Relaxed structures from a DFT study of C on Si's site next to interstitial K in SiO2 (P3221)

They can include metastable forms, forms that only their symmetry keeps from distorting, and reference structures, such as a clean host or a free molecule. Many lattices were held, and may come from another functional. Learned potentials proposed many of the starting structures, and made any amorphous part.

A supercell with the defect (1 C, 1 K, 48 O and 23 Si atoms, net moment 1 μB), relaxed in r2SCAN:
73
Lattice="0 -8.5203 -5.416 0 8.5203 -5.416 9.8384 0 -5.416" pbc="T T T"
O 6.724 -1.102 -13.507
O 8.351 1.006 -13.49
Si 9.583 -4.255 -12.666
Si 7.429 0.013 -12.601
O 8.679 -3.131 -11.957
K 7.856 4.117 -12.047
O 6.254 0.901 -11.918
O 3.279 -0.53 -11.451
O 5.44 3.351 -11.487
O 8.32 -0.635 -11.414
Si 8.754 6.813 -10.982
Si 3.682 -1.974 -10.839
Si 6.014 2.008 -10.777
Si 8.633 -2.078 -10.73
O 2.689 2.593 -10.163
O 7.674 -5.964 -10.143
O 7.438 2.397 -10.102
O 0.163 -1.438 -9.969
O 0.288 1.502 -10.003
O 7.712 5.892 -10.037
O 2.52 -2.601 -9.912
O 4.977 -1.757 -9.912
O 7.464 -2.478 -9.704
O 5.018 1.514 -9.637
Si 8.863 -6.474 -9.186
Si 6.405 6.261 -9.173
Si 1.189 -2.264 -9.059
Si 3.643 2.047 -8.973
Si 8.543 1.998 -8.975
Si 6.118 -2.222 -8.879
O 0.582 -3.658 -8.5
O 9.405 -5.099 -8.444
O 5.876 4.932 -8.418
O 8.166 0.58 -8.317
O 2.991 0.762 -8.281
O 5.729 -3.642 -8.169
O 1.361 4.743 -8.051
O 3.665 -5.315 -8.026
O 3.951 3.217 -7.907
O 1.523 -1.365 -7.762
O 8.591 3.124 -7.821
C 0.751 3.607 -7.76
O 6.26 -1.102 -7.723
Si 4.885 4.377 -7.273
Si 4.618 -4.325 -7.194
Si 2.267 -0.095 -7.136
Si 7.177 0.09 -7.122
O 9.036 -2.352 -6.946
O 1.559 -7.229 -6.812
O 6.24 1.345 -6.689
O 3.975 5.562 -6.669
O 3.771 -3.164 -6.493
O 1.174 0.833 -6.405
O 0.622 3.405 -6.391
O 0.737 -4.866 -6.124
O 3.349 -0.599 -6.056
O 5.767 3.811 -6.041
O 7.956 -0.275 -5.752
Si 1.333 -6.254 -5.561
Si 1.17 2.149 -5.486
Si 6.238 2.387 -5.454
Si 3.775 -1.993 -5.366
O 2.646 2.419 -4.887
O 5.245 -1.756 -4.759
O 0.193 -2.094 -4.53
O 0.14 1.935 -4.278
O 5.195 1.908 -4.324
O 2.754 -2.446 -4.225
Si 3.71 2.027 -3.728
Si 1.339 -2.36 -3.435
O 3.396 0.595 -3.054
O 1.471 -1.101 -2.448
Si 2.434 0.033 -1.879

A supercell with the defect (1 C, 1 K, 48 O and 23 Si atoms, net moment 1 μB), relaxed in HSE06:
73
Lattice="0 -8.5203 -5.416 0 8.5203 -5.416 9.8384 0 -5.416" pbc="T T T"
O 6.712 -1.093 -13.505
O 8.351 0.995 -13.492
Si 9.593 -4.254 -12.669
Si 7.431 0.01 -12.602
K 7.861 4.131 -12.021
O 8.69 -3.143 -11.947
O 6.269 0.9 -11.911
O 3.291 -0.548 -11.466
O 5.447 3.343 -11.503
O 8.323 -0.648 -11.428
Si 8.75 6.821 -10.973
Si 3.683 -1.983 -10.837
Si 6.013 2.008 -10.78
Si 8.631 -2.082 -10.733
O 2.675 2.586 -10.152
O 7.657 -5.97 -10.125
O 7.425 2.402 -10.092
O 0.156 -1.438 -9.96
O 0.271 1.512 -10.005
O 7.7 5.913 -10.032
O 2.513 -2.595 -9.916
O 4.968 -1.763 -9.902
O 7.455 -2.474 -9.719
O 5.006 1.518 -9.654
Si 8.852 -6.474 -9.18
Si 6.395 6.271 -9.165
Si 1.191 -2.256 -9.059
Si 8.541 2.007 -8.981
Si 3.644 2.05 -8.974
Si 6.12 -2.216 -8.881
O 0.589 -3.644 -8.491
O 9.389 -5.11 -8.424
O 5.88 4.944 -8.405
O 8.177 0.594 -8.315
O 3.008 0.77 -8.266
O 5.74 -3.629 -8.161
O 1.338 4.739 -8.067
O 3.681 -5.303 -8.041
O 3.964 3.223 -7.92
O 1.532 -1.352 -7.773
O 8.602 3.135 -7.836
C 0.736 3.606 -7.763
O 6.277 -1.092 -7.737
Si 4.892 4.372 -7.27
Si 4.63 -4.322 -7.2
Si 2.276 -0.093 -7.136
Si 7.189 0.095 -7.127
O 9.039 -2.35 -6.929
O 1.563 -7.249 -6.792
O 6.251 1.342 -6.689
O 3.979 5.543 -6.654
O 3.783 -3.173 -6.487
O 1.186 0.834 -6.403
O 0.636 3.403 -6.405
O 0.743 -4.881 -6.138
O 3.347 -0.612 -6.058
O 5.773 3.798 -6.048
O 7.962 -0.27 -5.758
Si 1.327 -6.262 -5.557
Si 1.17 2.151 -5.493
Si 6.234 2.379 -5.454
Si 3.768 -2.003 -5.364
O 2.632 2.424 -4.876
O 5.227 -1.76 -4.743
O 0.181 -2.086 -4.522
O 0.124 1.941 -4.301
O 5.178 1.899 -4.343
O 2.736 -2.457 -4.239
Si 3.704 2.032 -3.73
Si 1.331 -2.362 -3.438
O 3.39 0.608 -3.047
O 1.481 -1.106 -2.455
Si 2.438 0.025 -1.879

A supercell with the defect (1 C, 1 K, 48 O and 23 Si atoms, net moment 1 μB), relaxed in PBEsol:
73
Lattice="0 -8.5203 -5.416 0 8.5203 -5.416 9.8384 0 -5.416" pbc="T T T"
O 6.719 -1.122 -13.5
O 8.353 0.995 -13.492
Si 9.575 -4.255 -12.668
Si 7.417 0.011 -12.598
K 7.84 4.132 -12.068
O 8.663 -3.111 -11.983
O 6.225 0.905 -11.936
O 5.438 3.368 -11.474
O 8.306 -0.616 -11.389
O 3.267 -0.509 -11.429
Si 8.765 6.809 -11.003
Si 3.693 -1.964 -10.84
Si 6.017 2.012 -10.777
Si 8.632 -2.076 -10.731
O 7.699 -5.946 -10.154
O 2.712 2.618 -10.171
O 7.464 2.399 -10.131
O 0.198 -1.448 -10.005
O 0.314 1.481 -9.995
O 7.733 5.875 -10.045
O 2.555 -2.629 -9.893
O 5.006 -1.727 -9.931
O 7.481 -2.507 -9.686
O 5.038 1.512 -9.612
Si 8.877 -6.48 -9.187
Si 6.413 6.247 -9.185
Si 1.201 -2.285 -9.066
Si 3.644 2.044 -8.966
Si 8.549 1.99 -8.976
Si 6.122 -2.224 -8.875
O 0.582 -3.688 -8.52
O 9.412 -5.097 -8.437
O 5.878 4.901 -8.445
O 8.166 0.558 -8.333
O 2.98 0.737 -8.307
O 5.714 -3.651 -8.178
O 3.64 -5.324 -8.018
O 1.37 4.738 -8.029
O 3.935 3.204 -7.873
O 8.571 3.113 -7.806
O 1.505 -1.389 -7.748
O 6.246 -1.11 -7.701
C 0.747 3.608 -7.74
Si 4.886 4.378 -7.274
Si 4.599 -4.324 -7.191
Si 2.253 -0.102 -7.14
Si 7.18 0.086 -7.117
O 9.019 -2.345 -6.991
O 1.563 -7.193 -6.836
O 6.237 1.352 -6.697
O 3.979 5.588 -6.694
O 3.736 -3.162 -6.493
O 1.145 0.833 -6.421
O 0.601 3.416 -6.372
O 0.725 -4.842 -6.098
O 3.341 -0.582 -6.043
O 5.773 3.833 -6.026
O 7.968 -0.262 -5.735
Si 1.342 -6.239 -5.558
Si 1.174 2.147 -5.485
Si 6.249 2.396 -5.453
Si 3.768 -1.988 -5.356
O 2.669 2.415 -4.914
O 5.259 -1.751 -4.781
O 0.21 -2.091 -4.548
O 5.221 1.907 -4.302
O 2.768 -2.439 -4.185
O 0.169 1.926 -4.247
Si 3.716 2.018 -3.73
Si 1.33 -2.354 -3.415
O 3.406 0.57 -3.068
O 1.438 -1.087 -2.424
Si 2.431 0.043 -1.877

A supercell with the defect (1 C, 1 K, 48 O and 23 Si atoms, net moment 1 μB), relaxed in RPBE:
73
Lattice="0 -8.5203 -5.416 0 8.5203 -5.416 9.8384 0 -5.416" pbc="T T T"
O 9.415 3.409 -13.839
O 6.643 -1.134 -13.462
O 8.341 0.957 -13.525
Si 9.577 -4.25 -12.676
Si 7.38 0.014 -12.603
K 7.838 4.14 -12.062
O 8.656 -3.088 -12.016
O 6.197 0.949 -11.969
O 8.268 -0.596 -11.375
O 3.242 -0.504 -11.418
O 5.424 3.405 -11.438
Si 8.767 6.825 -10.972
Si 3.706 -1.959 -10.841
Si 6.013 2.028 -10.771
Si 8.633 -2.066 -10.745
O 7.713 -5.92 -10.165
O 2.723 2.627 -10.18
O 7.477 2.381 -10.129
O 5.053 -1.704 -9.978
O 0.245 -1.441 -10.021
O 0.324 1.476 -10.003
O 7.771 5.877 -9.975
O 2.604 -2.639 -9.852
O 7.514 -2.529 -9.671
O 5.048 1.501 -9.601
Si 8.88 -6.49 -9.194
Si 6.406 6.232 -9.169
Si 1.222 -2.293 -9.059
Si 3.64 2.028 -8.967
Si 8.563 1.973 -8.965
Si 6.135 -2.223 -8.888
O 0.593 -3.71 -8.543
O 5.857 4.867 -8.458
O 8.193 0.536 -8.312
O 2.963 0.703 -8.344
O 5.704 -3.659 -8.204
O 3.637 -5.341 -8.005
O 1.363 4.764 -8.034
O 8.568 3.107 -7.797
O 3.909 3.174 -7.846
O 1.483 -1.407 -7.716
O 6.233 -1.11 -7.702
C 0.762 3.616 -7.731
Si 4.865 4.364 -7.269
Si 4.592 -4.317 -7.194
Si 2.245 -0.105 -7.142
Si 7.183 0.077 -7.101
O 8.976 -2.304 -6.98
O 1.553 -7.175 -6.86
O 6.231 1.356 -6.705
O 3.96 5.592 -6.709
O 3.711 -3.143 -6.528
O 1.139 0.847 -6.431
O 0.625 3.448 -6.344
O 0.731 -4.816 -6.09
O 3.353 -0.557 -6.042
O 5.753 3.839 -6.006
O 7.947 -0.248 -5.69
Si 1.346 -6.228 -5.567
Si 1.191 2.154 -5.475
Si 3.783 -1.979 -5.375
Si 6.254 2.396 -5.45
O 2.7 2.414 -4.921
O 5.289 -1.769 -4.817
O 0.236 -2.069 -4.596
O 5.253 1.882 -4.278
O 2.799 -2.439 -4.187
O 0.193 1.91 -4.228
Si 3.737 2.002 -3.725
Si 1.345 -2.34 -3.447
O 3.423 0.547 -3.069
O 1.414 -1.071 -2.448
Si 2.419 0.046 -1.883
